Relaxed crystal structures

BaSrTi2O6 (Fm-3m), relaxed in r2SCAN:
{"group": "Fm-3m", "cell": {"a": 7.905}, "sites": [["Ba", "4a", 0, 0, 0], ["Sr", "4b", 0.5, 0.5, 0.5], ["Ti", "8c", 0.25, 0.25, 0.25], ["O", "24d", 0, 0.25, 0.25]]}

RaSrSn2O6 (Fm-3m), relaxed in r2SCAN:
{"group": "Fm-3m", "cell": {"a": 8.246}, "sites": [["Ra", "4a", 0, 0, 0], ["Sr", "4b", 0.5, 0.5, 0.5], ["Sn", "8c", 0.25, 0.25, 0.25], ["O", "24d", 0, 0.25, 0.25]]}

Sr2TiGeO6 (Fm-3m), relaxed in PBEsol:
{"group": "Fm-3m", "cell": {"a": 7.688}, "sites": [["Ti", "4a", 0, 0, 0], ["Ge", "4b", 0.5, 0.5, 0.5], ["Sr", "8c", 0.25, 0.25, 0.25], ["O", "24e", 0.2533, 0, 0]]}

Sr2AlNbO6 (Fm-3m), relaxed in PBEsol:
{"group": "Fm-3m", "cell": {"a": 7.765}, "sites": [["Nb", "4a", 0, 0, 0], ["Al", "4b", 0.5, 0.5, 0.5], ["Sr", "8c", 0.25, 0.25, 0.25], ["O", "24e", 0.2544, 0, 0]]}

Sr2TiSiO6 (Fm-3m), relaxed in r2SCAN:
{"group": "Fm-3m", "cell": {"a": 7.553}, "sites": [["Ti", "4a", 0, 0, 0], ["Si", "4b", 0.5, 0.5, 0.5], ["Sr", "8c", 0.25, 0.25, 0.25], ["O", "24e", 0.2605, 0, 0]]}
